Relaxed surfaces of V3InN (Pm-3m)

Miller indices refer to the conventional cell with roughly a = 4.0 Å. A slab's termination, or an adsorbate's site, needn't be the most stable one. Unless it was free, the lattice is the bulk crystal's, which may come from another functional.

A (100) slab (6 In, 6 N and 18 V atoms), relaxed in r2SCAN with the first 10 atoms held:
30
Lattice="5.6821 0 0 0 5.8314 0 0 0 24.7304" pbc="T T F"
V 2.538 0 11.348
In 5.379 0 11.348
In 2.538 2.916 11.348
V 5.379 2.916 11.348
N 2.463 0 13.382
V 1.042 1.458 13.382
V 3.883 1.458 13.382
N 5.304 2.916 13.382
V 1.042 4.374 13.382
V 3.883 4.374 13.382
In 5.577 0 7.136
In 2.736 2.916 7.136
V 2.786 0 7.37
V 5.627 2.916 7.37
N 2.628 0 9.335
V 1.202 1.451 9.291
V 4.043 1.465 9.291
N 5.469 2.916 9.335
V 1.202 4.38 9.291
V 4.043 4.367 9.291
V 2.383 0 15.422
In 5.222 0 15.422
In 2.381 2.916 15.422
V 5.224 2.916 15.422
V 3.682 1.432 17.388
V 0.841 1.483 17.388
V 0.841 4.348 17.388
V 3.682 4.399 17.388
N 2.277 0 17.579
N 5.119 2.916 17.579

A (111) slab (6 In, 6 N and 18 V atoms, net moment 1.5 μB), relaxed in r2SCAN with the first 10 atoms held:
30
Lattice="5.6821 0 0 2.6897 5.0051 0 0 0 27.5943" pbc="T T F"
N 5.455 3.261 12.02
V 4.035 2.412 13.205
V 6.876 2.412 13.205
V 5.379 4.915 13.205
In 8.22 4.915 13.205
N 2.614 1.563 14.39
V 1.194 0.714 15.575
V 4.035 0.714 15.575
V 2.538 3.216 15.575
In 5.379 3.216 15.575
N 2.779 1.661 7.767
V 1.24 0.742 8.432
In 5.482 3.278 8.363
V 4.185 0.718 8.485
V 2.614 3.347 8.485
N 8.302 4.963 9.69
V 5.507 1.63 10.835
V 4.043 4.08 10.835
V 6.845 4.092 10.815
In 2.667 1.594 10.856
N 8.145 4.87 16.753
In 2.534 1.515 17.946
V 5.371 1.493 17.951
V 3.858 4.025 17.951
V 6.762 4.043 17.958
N 5.319 3.18 19.081
V 6.683 2.313 20.231
V 5.201 4.792 20.231
V 3.898 2.33 20.269
In 8.053 4.814 20.561
